Relaxed structures from a DFT study of a vacancy of O in Y2O3 (Ia-3)

They can include metastable forms and reference structures, such as a clean host or a free molecule. Learned potentials proposed many of the starting structures, and made any amorphous part.

The perfect supercell (96 O and 64 Y atoms), relaxed in DD-r2SCAN:
160
Lattice="0 -10.6089 -10.6089 -10.6089 10.6089 0 10.6089 0 -10.6089" pbc="T T T"
O 6.793 -6.686 -20.174
O 9.565 -9.12 -19.836
O 1.382 -1.044 -19.729
Y 7.609 -5.304 -18.566
Y -2.304 0 -18.566
Y 5.304 -2.652 -18.218
Y 0 2.652 -18.218
O 9.227 -6.349 -17.402
O 3.923 -4.26 -17.402
O 1.382 1.044 -17.402
O 6.349 -6.793 -17.295
O 1.044 -3.816 -17.295
O -1.044 -1.488 -17.295
O 6.793 -3.923 -16.958
O 3.816 -1.382 -16.958
O -1.488 1.382 -16.958
Y 7.957 -7.609 -15.913
Y 5.304 -5.304 -15.913
Y 2.652 -3 -15.913
Y -2.652 -2.304 -15.913
Y 0 0 -15.913
Y 2.652 2.304 -15.913
O 3.816 -6.686 -14.869
O -1.488 -3.923 -14.869
O 9.12 -3.923 -14.869
O 1.488 -1.382 -14.869
O -3.816 1.382 -14.869
O 4.26 -3.816 -14.532
O -4.26 -1.488 -14.532
O 6.349 -1.488 -14.532
O 1.044 1.488 -14.532
O -1.044 3.816 -14.532
O 3.923 -9.565 -14.425
O 6.686 -6.349 -14.425
O 1.382 -4.26 -14.425
O -1.382 -1.044 -14.425
O 3.923 1.044 -14.425
Y 5.304 -7.957 -13.609
Y 0 -2.652 -13.609
Y -2.304 -5.304 -13.261
Y 3 -5.304 -13.261
Y -3 0 -13.261
Y 2.304 0 -13.261
Y 7.609 0 -13.261
Y -2.304 5.304 -13.261
Y 0 -7.957 -12.913
Y -5.304 -2.652 -12.913
Y 5.304 -2.652 -12.913
Y 0 2.652 -12.913
O 1.382 -6.349 -12.097
O -3.923 -4.26 -12.097
O 6.686 -4.26 -12.097
O -6.686 -1.044 -12.097
O 3.923 -1.044 -12.097
O -1.382 1.044 -12.097
O 1.382 4.26 -12.097
O 4.26 -6.793 -11.991
O -1.044 -3.816 -11.991
O 1.044 -1.488 -11.991
O -4.26 1.488 -11.991
O 6.349 1.488 -11.991
O 4.26 3.816 -11.991
O -1.044 6.793 -11.991
O 1.488 -9.227 -11.653
O -1.488 -6.686 -11.653
O 3.816 -3.923 -11.653
O -3.816 -1.382 -11.653
O 6.793 -1.382 -11.653
O 1.488 1.382 -11.653
O -1.488 3.923 -11.653
Y 2.652 -7.609 -10.609
Y 0 -5.304 -10.609
Y 5.304 -5.304 -10.609
Y -2.652 -3 -10.609
Y -7.957 -2.304 -10.609
Y 2.652 -2.304 -10.609
Y -5.304 0 -10.609
Y 0 0 -10.609
Y 5.304 0 -10.609
Y -2.652 2.304 -10.609
Y 7.957 2.304 -10.609
Y 2.652 3 -10.609
Y 0 5.304 -10.609
Y -2.652 7.609 -10.609
O 1.488 -3.923 -9.565
O -1.488 -1.382 -9.565
O -6.793 1.382 -9.565
O 3.816 1.382 -9.565
O -3.816 3.923 -9.565
O 1.488 6.686 -9.565
O -1.488 9.227 -9.565
O 1.044 -6.793 -9.227
O -4.26 -3.816 -9.227
O -6.349 -1.488 -9.227
O 4.26 -1.488 -9.227
O -1.044 1.488 -9.227
O 1.044 3.816 -9.227
O -4.26 6.793 -9.227
O -1.382 -4.26 -9.12
O 1.382 -1.044 -9.12
O -3.923 1.044 -9.12
O 6.686 1.044 -9.12
O -6.686 4.26 -9.12
O 3.923 4.26 -9.12
O -1.382 6.349 -9.12
Y 0 -2.652 -8.305
Y -5.304 2.652 -8.305
Y 5.304 2.652 -8.305
Y 0 7.957 -8.305
Y 2.304 -5.304 -7.957
Y -7.609 0 -7.957
Y -2.304 0 -7.957
Y 3 0 -7.957
Y -3 5.304 -7.957
Y 2.304 5.304 -7.957
Y 0 2.652 -7.609
Y -5.304 7.957 -7.609
O -3.923 -1.044 -6.793
O 1.382 1.044 -6.793
O -1.382 4.26 -6.793
O -6.686 6.349 -6.793
O -3.923 9.565 -6.793
O 1.044 -3.816 -6.686
O -1.044 -1.488 -6.686
O -6.349 1.488 -6.686
O 4.26 1.488 -6.686
O -4.26 3.816 -6.686
O 3.816 -1.382 -6.349
O -1.488 1.382 -6.349
O -9.12 3.923 -6.349
O 1.488 3.923 -6.349
O -3.816 6.686 -6.349
Y 0 -5.304 -5.304
Y -2.652 -2.304 -5.304
Y -5.304 0 -5.304
Y 0 0 -5.304
Y 5.304 0 -5.304
Y 2.652 2.304 -5.304
Y -2.652 3 -5.304
Y -5.304 5.304 -5.304
Y 0 5.304 -5.304
Y -7.957 7.609 -5.304
O 1.488 -1.382 -4.26
O -3.816 1.382 -4.26
O -6.793 3.923 -4.26
O 1.044 1.488 -3.923
O -1.044 3.816 -3.923
O -6.349 6.793 -3.923
O -1.382 -1.044 -3.816
O -3.923 4.26 -3.816
O -9.227 6.349 -3.816
Y 0 -2.652 -3
Y -5.304 2.652 -3
Y 2.304 0 -2.652
Y -7.609 5.304 -2.652
O -1.382 1.044 -1.488
O -9.565 9.12 -1.382
O -6.793 6.686 -1.044
Y 0 0 0
Y -5.304 5.304 0

The perfect supercell (96 O and 64 Y atoms), relaxed in HISS:
160
Lattice="0 -10.6089 -10.6089 -10.6089 10.6089 0 10.6089 0 -10.6089" pbc="T T T"
O 6.792 -6.687 -20.173
O 9.564 -9.121 -19.835
O 1.383 -1.045 -19.73
Y 7.609 -5.304 -18.566
Y -2.304 0 -18.566
Y 5.304 -2.652 -18.218
Y 0 2.652 -18.218
O 9.226 -6.349 -17.401
O 3.922 -4.26 -17.401
O 1.383 1.045 -17.401
O 6.349 -6.792 -17.296
O 1.045 -3.817 -17.296
O -1.045 -1.488 -17.296
O 6.792 -3.922 -16.958
O 3.817 -1.383 -16.958
O -1.488 1.383 -16.958
Y 7.957 -7.609 -15.913
Y 5.304 -5.304 -15.913
Y 2.652 -3 -15.913
Y -2.652 -2.304 -15.913
Y 0 0 -15.913
Y 2.652 2.304 -15.913
O 3.817 -6.687 -14.869
O -1.488 -3.922 -14.869
O 9.121 -3.922 -14.869
O 1.488 -1.383 -14.869
O -3.817 1.383 -14.869
O 4.26 -3.817 -14.531
O -4.26 -1.488 -14.531
O 6.349 -1.488 -14.531
O 1.045 1.488 -14.531
O -1.045 3.817 -14.531
O 3.922 -9.564 -14.426
O 6.687 -6.349 -14.426
O 1.383 -4.26 -14.426
O -1.383 -1.045 -14.426
O 3.922 1.045 -14.426
Y 5.304 -7.957 -13.609
Y 0 -2.652 -13.609
Y -2.304 -5.304 -13.261
Y 3 -5.304 -13.261
Y -3 0 -13.261
Y 2.304 0 -13.261
Y 7.609 0 -13.261
Y -2.304 5.304 -13.261
Y 0 -7.957 -12.913
Y -5.304 -2.652 -12.913
Y 5.304 -2.652 -12.913
Y 0 2.652 -12.913
O 1.383 -6.349 -12.096
O -3.922 -4.26 -12.096
O 6.687 -4.26 -12.096
O -6.687 -1.045 -12.096
O 3.922 -1.045 -12.096
O -1.383 1.045 -12.096
O 1.383 4.26 -12.096
O 4.26 -6.792 -11.991
O -1.045 -3.817 -11.991
O 1.045 -1.488 -11.991
O -4.26 1.488 -11.991
O 6.349 1.488 -11.991
O 4.26 3.817 -11.991
O -1.045 6.792 -11.991
O 1.488 -9.226 -11.654
O -1.488 -6.687 -11.654
O 3.817 -3.922 -11.654
O -3.817 -1.383 -11.654
O 6.792 -1.383 -11.654
O 1.488 1.383 -11.654
O -1.488 3.922 -11.654
Y 2.652 -7.609 -10.609
Y 0 -5.304 -10.609
Y 5.304 -5.304 -10.609
Y -2.652 -3 -10.609
Y -7.957 -2.304 -10.609
Y 2.652 -2.304 -10.609
Y -5.304 0 -10.609
Y 0 0 -10.609
Y 5.304 0 -10.609
Y -2.652 2.304 -10.609
Y 7.957 2.304 -10.609
Y 2.652 3 -10.609
Y 0 5.304 -10.609
Y -2.652 7.609 -10.609
O 1.488 -3.922 -9.564
O -1.488 -1.383 -9.564
O -6.792 1.383 -9.564
O 3.817 1.383 -9.564
O -3.817 3.922 -9.564
O 1.488 6.687 -9.564
O -1.488 9.226 -9.564
O 1.045 -6.792 -9.226
O -4.26 -3.817 -9.226
O -6.349 -1.488 -9.226
O 4.26 -1.488 -9.226
O -1.045 1.488 -9.226
O 1.045 3.817 -9.226
O -4.26 6.792 -9.226
O -1.383 -4.26 -9.121
O 1.383 -1.045 -9.121
O -3.922 1.045 -9.121
O 6.687 1.045 -9.121
O -6.687 4.26 -9.121
O 3.922 4.26 -9.121
O -1.383 6.349 -9.121
Y 0 -2.652 -8.305
Y -5.304 2.652 -8.305
Y 5.304 2.652 -8.305
Y 0 7.957 -8.305
Y 2.304 -5.304 -7.957
Y -7.609 0 -7.957
Y -2.304 0 -7.957
Y 3 0 -7.957
Y -3 5.304 -7.957
Y 2.304 5.304 -7.957
Y 0 2.652 -7.609
Y -5.304 7.957 -7.609
O -3.922 -1.045 -6.792
O 1.383 1.045 -6.792
O -1.383 4.26 -6.792
O -6.687 6.349 -6.792
O -3.922 9.564 -6.792
O 1.045 -3.817 -6.687
O -1.045 -1.488 -6.687
O -6.349 1.488 -6.687
O 4.26 1.488 -6.687
O -4.26 3.817 -6.687
O 3.817 -1.383 -6.349
O -1.488 1.383 -6.349
O -9.121 3.922 -6.349
O 1.488 3.922 -6.349
O -3.817 6.687 -6.349
Y 0 -5.304 -5.304
Y -2.652 -2.304 -5.304
Y -5.304 0 -5.304
Y 0 0 -5.304
Y 5.304 0 -5.304
Y 2.652 2.304 -5.304
Y -2.652 3 -5.304
Y -5.304 5.304 -5.304
Y 0 5.304 -5.304
Y -7.957 7.609 -5.304
O 1.488 -1.383 -4.26
O -3.817 1.383 -4.26
O -6.792 3.922 -4.26
O 1.045 1.488 -3.922
O -1.045 3.817 -3.922
O -6.349 6.792 -3.922
O -1.383 -1.045 -3.817
O -3.922 4.26 -3.817
O -9.226 6.349 -3.817
Y 0 -2.652 -3
Y -5.304 2.652 -3
Y 2.304 0 -2.652
Y -7.609 5.304 -2.652
O -1.383 1.045 -1.488
O -9.564 9.121 -1.383
O -6.792 6.687 -1.045
Y 0 0 0
Y -5.304 5.304 0

The perfect supercell (96 O and 64 Y atoms), relaxed in r2SCAN:
160
Lattice="0 -10.6089 -10.6089 -10.6089 10.6089 0 10.6089 0 -10.6089" pbc="T T T"
O 6.798 -6.682 -20.174
O 9.566 -9.116 -19.84
O 1.378 -1.043 -19.725
Y 7.612 -5.304 -18.566
Y -2.307 0 -18.566
Y 5.304 -2.652 -18.22
Y 0 2.652 -18.22
O 9.231 -6.348 -17.407
O 3.926 -4.261 -17.407
O 1.378 1.043 -17.407
O 6.348 -6.798 -17.291
O 1.043 -3.811 -17.291
O -1.043 -1.493 -17.291
O 6.798 -3.926 -16.957
O 3.811 -1.378 -16.957
O -1.493 1.378 -16.957
Y 7.957 -7.612 -15.913
Y 5.304 -5.304 -15.913
Y 2.652 -2.997 -15.913
Y -2.652 -2.307 -15.913
Y 0 0 -15.913
Y 2.652 2.307 -15.913
O 3.811 -6.682 -14.87
O -1.493 -3.926 -14.87
O 9.116 -3.926 -14.87
O 1.493 -1.378 -14.87
O -3.811 1.378 -14.87
O 4.261 -3.811 -14.535
O -4.261 -1.493 -14.535
O 6.348 -1.493 -14.535
O 1.043 1.493 -14.535
O -1.043 3.811 -14.535
O 3.926 -9.566 -14.42
O 6.682 -6.348 -14.42
O 1.378 -4.261 -14.42
O -1.378 -1.043 -14.42
O 3.926 1.043 -14.42
Y 5.304 -7.957 -13.606
Y 0 -2.652 -13.606
Y -2.307 -5.304 -13.261
Y 2.997 -5.304 -13.261
Y -2.997 0 -13.261
Y 2.307 0 -13.261
Y 7.612 0 -13.261
Y -2.307 5.304 -13.261
Y 0 -7.957 -12.916
Y -5.304 -2.652 -12.916
Y 5.304 -2.652 -12.916
Y 0 2.652 -12.916
O 1.378 -6.348 -12.102
O -3.926 -4.261 -12.102
O 6.682 -4.261 -12.102
O -6.682 -1.043 -12.102
O 3.926 -1.043 -12.102
O -1.378 1.043 -12.102
O 1.378 4.261 -12.102
O 4.261 -6.798 -11.987
O -1.043 -3.811 -11.987
O 1.043 -1.493 -11.987
O -4.261 1.493 -11.987
O 6.348 1.493 -11.987
O 4.261 3.811 -11.987
O -1.043 6.798 -11.987
O 1.493 -9.231 -11.652
O -1.493 -6.682 -11.652
O 3.811 -3.926 -11.652
O -3.811 -1.378 -11.652
O 6.798 -1.378 -11.652
O 1.493 1.378 -11.652
O -1.493 3.926 -11.652
Y 2.652 -7.612 -10.609
Y 0 -5.304 -10.609
Y 5.304 -5.304 -10.609
Y -2.652 -2.997 -10.609
Y -7.957 -2.307 -10.609
Y 2.652 -2.307 -10.609
Y -5.304 0 -10.609
Y 0 0 -10.609
Y 5.304 0 -10.609
Y -2.652 2.307 -10.609
Y 7.957 2.307 -10.609
Y 2.652 2.997 -10.609
Y 0 5.304 -10.609
Y -2.652 7.612 -10.609
O 1.493 -3.926 -9.566
O -1.493 -1.378 -9.566
O -6.798 1.378 -9.566
O 3.811 1.378 -9.566
O -3.811 3.926 -9.566
O 1.493 6.682 -9.566
O -1.493 9.231 -9.566
O 1.043 -6.798 -9.231
O -4.261 -3.811 -9.231
O -6.348 -1.493 -9.231
O 4.261 -1.493 -9.231
O -1.043 1.493 -9.231
O 1.043 3.811 -9.231
O -4.261 6.798 -9.231
O -1.378 -4.261 -9.116
O 1.378 -1.043 -9.116
O -3.926 1.043 -9.116
O 6.682 1.043 -9.116
O -6.682 4.261 -9.116
O 3.926 4.261 -9.116
O -1.378 6.348 -9.116
Y 0 -2.652 -8.302
Y -5.304 2.652 -8.302
Y 5.304 2.652 -8.302
Y 0 7.957 -8.302
Y 2.307 -5.304 -7.957
Y -7.612 0 -7.957
Y -2.307 0 -7.957
Y 2.997 0 -7.957
Y -2.997 5.304 -7.957
Y 2.307 5.304 -7.957
Y 0 2.652 -7.612
Y -5.304 7.957 -7.612
O -3.926 -1.043 -6.798
O 1.378 1.043 -6.798
O -1.378 4.261 -6.798
O -6.682 6.348 -6.798
O -3.926 9.566 -6.798
O 1.043 -3.811 -6.682
O -1.043 -1.493 -6.682
O -6.348 1.493 -6.682
O 4.261 1.493 -6.682
O -4.261 3.811 -6.682
O 3.811 -1.378 -6.348
O -1.493 1.378 -6.348
O -9.116 3.926 -6.348
O 1.493 3.926 -6.348
O -3.811 6.682 -6.348
Y 0 -5.304 -5.304
Y -2.652 -2.307 -5.304
Y -5.304 0 -5.304
Y 0 0 -5.304
Y 5.304 0 -5.304
Y 2.652 2.307 -5.304
Y -2.652 2.997 -5.304
Y -5.304 5.304 -5.304
Y 0 5.304 -5.304
Y -7.957 7.612 -5.304
O 1.493 -1.378 -4.261
O -3.811 1.378 -4.261
O -6.798 3.926 -4.261
O 1.043 1.493 -3.926
O -1.043 3.811 -3.926
O -6.348 6.798 -3.926
O -1.378 -1.043 -3.811
O -3.926 4.261 -3.811
O -9.231 6.348 -3.811
Y 0 -2.652 -2.997
Y -5.304 2.652 -2.997
Y 2.307 0 -2.652
Y -7.612 5.304 -2.652
O -1.378 1.043 -1.493
O -9.566 9.116 -1.378
O -6.798 6.682 -1.043
Y 0 0 0
Y -5.304 5.304 0

The perfect supercell (48 O and 32 Y atoms), relaxed in HSE06:
80
Lattice="0 10.6089 0 0 0 -10.6089 -10.6089 0 0" pbc="T T T"
O -6.794 1.381 -9.565
O -3.815 3.924 -9.565
O -9.119 6.685 -9.565
O -1.49 9.228 -9.565
O -1.044 1.49 -9.228
O -9.565 3.815 -9.228
O -4.261 6.794 -9.228
O -6.348 9.119 -9.228
O -3.924 1.044 -9.119
O -6.685 4.261 -9.119
O -1.381 6.348 -9.119
O -9.228 9.565 -9.119
Y -5.304 2.652 -8.306
Y 0 7.957 -8.306
Y -7.608 0 -7.957
Y -2.303 0 -7.957
Y -8.306 5.304 -7.957
Y -3.001 5.304 -7.957
Y 0 2.652 -7.608
Y -5.304 7.957 -7.608
O -9.228 1.044 -6.794
O -1.381 4.261 -6.794
O -6.685 6.348 -6.794
O -3.924 9.565 -6.794
O -6.348 1.49 -6.685
O -4.261 3.815 -6.685
O -9.565 6.794 -6.685
O -1.044 9.119 -6.685
O -1.49 1.381 -6.348
O -9.119 3.924 -6.348
O -3.815 6.685 -6.348
O -6.794 9.228 -6.348
Y -5.304 0 -5.304
Y 0 0 -5.304
Y -7.957 2.303 -5.304
Y -2.652 3.001 -5.304
Y -5.304 5.304 -5.304
Y 0 5.304 -5.304
Y -7.957 7.608 -5.304
Y -2.652 8.306 -5.304
O -3.815 1.381 -4.261
O -6.794 3.924 -4.261
O -1.49 6.685 -4.261
O -9.119 9.228 -4.261
O -9.565 1.49 -3.924
O -1.044 3.815 -3.924
O -6.348 6.794 -3.924
O -4.261 9.119 -3.924
O -6.685 1.044 -3.815
O -3.924 4.261 -3.815
O -9.228 6.348 -3.815
O -1.381 9.565 -3.815
Y -5.304 2.652 -3.001
Y 0 7.957 -3.001
Y -8.306 0 -2.652
Y -3.001 0 -2.652
Y -7.608 5.304 -2.652
Y -2.303 5.304 -2.652
Y 0 2.652 -2.303
Y -5.304 7.957 -2.303
O -1.381 1.044 -1.49
O -9.228 4.261 -1.49
O -3.924 6.348 -1.49
O -6.685 9.565 -1.49
O -4.261 1.49 -1.381
O -6.348 3.815 -1.381
O -1.044 6.794 -1.381
O -9.565 9.119 -1.381
O -9.119 1.381 -1.044
O -1.49 3.924 -1.044
O -6.794 6.685 -1.044
O -3.815 9.228 -1.044
Y -5.304 0 0
Y 0 0 0
Y -2.652 2.303 0
Y -7.957 3.001 0
Y -5.304 5.304 0
Y 0 5.304 0
Y -2.652 7.608 0
Y -7.957 8.306 0

The perfect supercell (192 O and 128 Y atoms), relaxed in HSE06:
320
Lattice="10.6089 10.6089 10.6089 10.6089 -10.6089 -10.6089 -10.6089 10.6089 -10.6089" pbc="T T T"
O 1.381 -1.044 -19.728
Y 0 2.652 -18.217
O 1.381 1.044 -17.403
O 3.815 -1.381 -16.958
O 1.49 3.924 -16.958
Y 0 0 -15.913
Y 2.652 2.303 -15.913
Y -2.652 3.001 -15.913
O 1.49 -1.381 -14.869
O 3.815 3.924 -14.869
O 4.26 -3.815 -14.533
O 6.349 -1.49 -14.533
O 1.044 1.49 -14.533
O -1.044 3.815 -14.533
O 6.685 -6.349 -14.424
O 3.924 1.044 -14.424
O -3.924 4.26 -14.424
O 6.685 4.26 -14.424
O 1.381 6.349 -14.424
Y 5.304 2.652 -13.61
Y 2.303 0 -13.261
Y 7.608 0 -13.261
Y -2.303 5.304 -13.261
Y 3.001 5.304 -13.261
Y 5.304 -2.652 -12.912
Y 0 2.652 -12.912
Y -5.304 7.957 -12.912
Y 5.304 7.957 -12.912
O 6.685 -4.26 -12.099
O 3.924 -1.044 -12.099
O 1.381 4.26 -12.099
O -3.924 6.349 -12.099
O 6.685 6.349 -12.099
O 6.349 1.49 -11.99
O 4.26 3.815 -11.99
O -1.044 6.794 -11.99
O 1.044 9.119 -11.99
O 9.119 -6.685 -11.653
O 6.794 -1.381 -11.653
O 1.49 1.381 -11.653
O -1.49 3.924 -11.653
O 9.119 3.924 -11.653
O 3.815 6.685 -11.653
O -3.815 9.228 -11.653
O 6.794 9.228 -11.653
Y 5.304 -5.304 -10.609
Y 7.957 -3.001 -10.609
Y 2.652 -2.303 -10.609
Y 0 0 -10.609
Y 5.304 0 -10.609
Y 7.957 2.303 -10.609
Y 2.652 3.001 -10.609
Y -5.304 5.304 -10.609
Y 0 5.304 -10.609
Y 5.304 5.304 -10.609
Y -2.652 7.608 -10.609
Y 7.957 7.608 -10.609
Y -7.957 8.306 -10.609
Y 2.652 8.306 -10.609
O 6.794 -6.685 -9.565
O 9.119 -1.381 -9.565
O 3.815 1.381 -9.565
O -3.815 3.924 -9.565
O 6.794 3.924 -9.565
O 1.49 6.685 -9.565
O -1.49 9.228 -9.565
O 9.119 9.228 -9.565
O 9.565 -9.119 -9.228
O 11.653 -6.794 -9.228
O 6.349 -3.815 -9.228
O 4.26 -1.49 -9.228
O -1.044 1.49 -9.228
O 9.565 1.49 -9.228
O 1.044 3.815 -9.228
O 11.653 3.815 -9.228
O -4.26 6.794 -9.228
O 6.349 6.794 -9.228
O -6.349 9.119 -9.228
O 4.26 9.119 -9.228
O 9.228 -4.26 -9.119
O 1.381 -1.044 -9.119
O 11.99 -1.044 -9.119
O 6.685 1.044 -9.119
O 3.924 4.26 -9.119
O -1.381 6.349 -9.119
O 9.228 6.349 -9.119
O 1.381 9.565 -9.119
O -3.924 11.653 -9.119
O 6.685 11.653 -9.119
Y 10.609 -2.652 -8.306
Y 5.304 2.652 -8.306
Y 0 7.957 -8.306
Y 10.609 7.957 -8.306
Y 7.608 -5.304 -7.957
Y 12.912 -5.304 -7.957
Y 3.001 0 -7.957
Y 8.306 0 -7.957
Y -3.001 5.304 -7.957
Y 2.303 5.304 -7.957
Y 7.608 5.304 -7.957
Y 12.912 5.304 -7.957
Y -7.608 10.609 -7.957
Y -2.303 10.609 -7.957
Y 3.001 10.609 -7.957
Y 8.306 10.609 -7.957
Y 5.304 -2.652 -7.608
Y 0 2.652 -7.608
Y 10.609 2.652 -7.608
Y -5.304 7.957 -7.608
Y 5.304 7.957 -7.608
Y 0 13.261 -7.608
O 9.228 -6.349 -6.794
O 6.685 -1.044 -6.794
O 1.381 1.044 -6.794
O 11.99 1.044 -6.794
O -1.381 4.26 -6.794
O 9.228 4.26 -6.794
O 3.924 6.349 -6.794
O -3.924 9.565 -6.794
O 6.685 9.565 -6.794
O 1.381 11.653 -6.794
O 11.653 -3.815 -6.685
O 9.565 -1.49 -6.685
O 4.26 1.49 -6.685
O 6.349 3.815 -6.685
O 1.044 6.794 -6.685
O 11.653 6.794 -6.685
O -1.044 9.119 -6.685
O 9.565 9.119 -6.685
O -6.349 12.099 -6.685
O 4.26 12.099 -6.685
O -4.26 14.424 -6.685
O 6.349 14.424 -6.685
O 6.794 -3.924 -6.349
O 3.815 -1.381 -6.349
O 14.424 -1.381 -6.349
O 9.119 1.381 -6.349
O 1.49 3.924 -6.349
O 12.099 3.924 -6.349
O -3.815 6.685 -6.349
O 6.794 6.685 -6.349
O 3.815 9.228 -6.349
O -1.49 11.99 -6.349
O 9.119 11.99 -6.349
O 1.49 14.533 -6.349
Y 5.304 -5.304 -5.304
Y 10.609 -5.304 -5.304
Y 13.261 -3.001 -5.304
Y 7.957 -2.303 -5.304
Y 0 0 -5.304
Y 5.304 0 -5.304
Y 10.609 0 -5.304
Y 2.652 2.303 -5.304
Y 13.261 2.303 -5.304
Y -2.652 3.001 -5.304
Y 7.957 3.001 -5.304
Y -5.304 5.304 -5.304
Y 0 5.304 -5.304
Y 5.304 5.304 -5.304
Y 10.609 5.304 -5.304
Y 2.652 7.608 -5.304
Y 13.261 7.608 -5.304
Y -2.652 8.306 -5.304
Y 7.957 8.306 -5.304
Y -5.304 10.609 -5.304
Y 0 10.609 -5.304
Y 5.304 10.609 -5.304
Y 2.652 12.912 -5.304
Y -2.652 13.61 -5.304
O 9.119 -3.924 -4.26
O 1.49 -1.381 -4.26
O 12.099 -1.381 -4.26
O 6.794 1.381 -4.26
O 3.815 3.924 -4.26
O 14.424 3.924 -4.26
O -1.49 6.685 -4.26
O 9.119 6.685 -4.26
O 1.49 9.228 -4.26
O -3.815 11.99 -4.26
O 6.794 11.99 -4.26
O 3.815 14.533 -4.26
O 4.26 -3.815 -3.924
O 14.869 -3.815 -3.924
O 6.349 -1.49 -3.924
O 16.958 -1.49 -3.924
O 1.044 1.49 -3.924
O 11.653 1.49 -3.924
O -1.044 3.815 -3.924
O 9.565 3.815 -3.924
O 4.26 6.794 -3.924
O 6.349 9.119 -3.924
O 1.044 12.099 -3.924
O -1.044 14.424 -3.924
O 9.228 -1.044 -3.815
O 3.924 1.044 -3.815
O 14.533 1.044 -3.815
O 6.685 4.26 -3.815
O 1.381 6.349 -3.815
O 11.99 6.349 -3.815
O -1.381 9.565 -3.815
O 9.228 9.565 -3.815
O 3.924 11.653 -3.815
O 1.381 16.958 -3.815
Y 10.609 -2.652 -3.001
Y 5.304 2.652 -3.001
Y 15.913 2.652 -3.001
Y 0 7.957 -3.001
Y 10.609 7.957 -3.001
Y 5.304 13.261 -3.001
Y 2.303 0 -2.652
Y 7.608 0 -2.652
Y 12.912 0 -2.652
Y 18.217 0 -2.652
Y -2.303 5.304 -2.652
Y 3.001 5.304 -2.652
Y 8.306 5.304 -2.652
Y 13.61 5.304 -2.652
Y 2.303 10.609 -2.652
Y 7.608 10.609 -2.652
Y -2.303 15.913 -2.652
Y 3.001 15.913 -2.652
Y 0 2.652 -2.303
Y 10.609 2.652 -2.303
Y 5.304 7.957 -2.303
Y 0 13.261 -2.303
O 3.924 -1.044 -1.49
O 14.533 -1.044 -1.49
O 9.228 1.044 -1.49
O 1.381 4.26 -1.49
O 11.99 4.26 -1.49
O 6.685 6.349 -1.49
O 3.924 9.565 -1.49
O -1.381 11.653 -1.49
O 9.228 11.653 -1.49
O 1.381 14.869 -1.49
O 6.349 1.49 -1.381
O 16.958 1.49 -1.381
O 4.26 3.815 -1.381
O 14.869 3.815 -1.381
O -1.044 6.794 -1.381
O 9.565 6.794 -1.381
O 1.044 9.119 -1.381
O 11.653 9.119 -1.381
O 6.349 12.099 -1.381
O 4.26 14.424 -1.381
O -1.044 17.403 -1.381
O 1.044 19.728 -1.381
O 1.49 1.381 -1.044
O 12.099 1.381 -1.044
O 9.119 3.924 -1.044
O 3.815 6.685 -1.044
O 14.424 6.685 -1.044
O 6.794 9.228 -1.044
O 1.49 11.99 -1.044
O 3.815 17.294 -1.044
Y 0 0 0
Y 5.304 0 0
Y 10.609 0 0
Y 15.913 0 0
Y 7.957 2.303 0
Y 18.566 2.303 0
Y 2.652 3.001 0
Y 13.261 3.001 0
Y 0 5.304 0
Y 5.304 5.304 0
Y 10.609 5.304 0
Y 7.957 7.608 0
Y 2.652 8.306 0
Y 0 10.609 0
Y 5.304 10.609 0
Y 7.957 12.912 0
Y 2.652 13.61 0
Y 0 15.913 0
O 3.815 1.381 1.044
O 14.424 1.381 1.044
O 6.794 3.924 1.044
O 1.49 6.685 1.044
O 12.099 6.685 1.044
O 9.119 9.228 1.044
O 3.815 11.99 1.044
O 1.49 17.294 1.044
O 9.565 1.49 1.381
O 11.653 3.815 1.381
O 6.349 6.794 1.381
O 4.26 9.119 1.381
O 3.924 4.26 1.49
O 14.533 4.26 1.49
O 9.228 6.349 1.49
O 6.685 11.653 1.49
O 3.924 14.869 1.49
Y 5.304 2.652 2.303
Y 15.913 2.652 2.303
Y 10.609 7.957 2.303
Y 5.304 13.261 2.303
Y 7.608 5.304 2.652
Y 12.912 5.304 2.652
Y 3.001 10.609 2.652
Y 8.306 10.609 2.652
Y 5.304 7.957 3.001
O 9.228 4.26 3.815
O 3.924 6.349 3.815
O 14.533 6.349 3.815
O 6.685 9.565 3.815
O 3.924 16.958 3.815
O 11.653 6.794 3.924
O 9.565 9.119 3.924
O 4.26 12.099 3.924
O 6.349 14.424 3.924
O 6.794 6.685 4.26
O 9.119 11.99 4.26
Y 5.304 5.304 5.304
Y 10.609 5.304 5.304
Y 13.261 7.608 5.304
Y 7.957 8.306 5.304
Y 5.304 10.609 5.304
O 9.119 6.685 6.349
O 6.794 11.99 6.349
O 9.228 9.565 6.794
Y 10.609 7.957 7.608
O 9.228 11.653 9.119
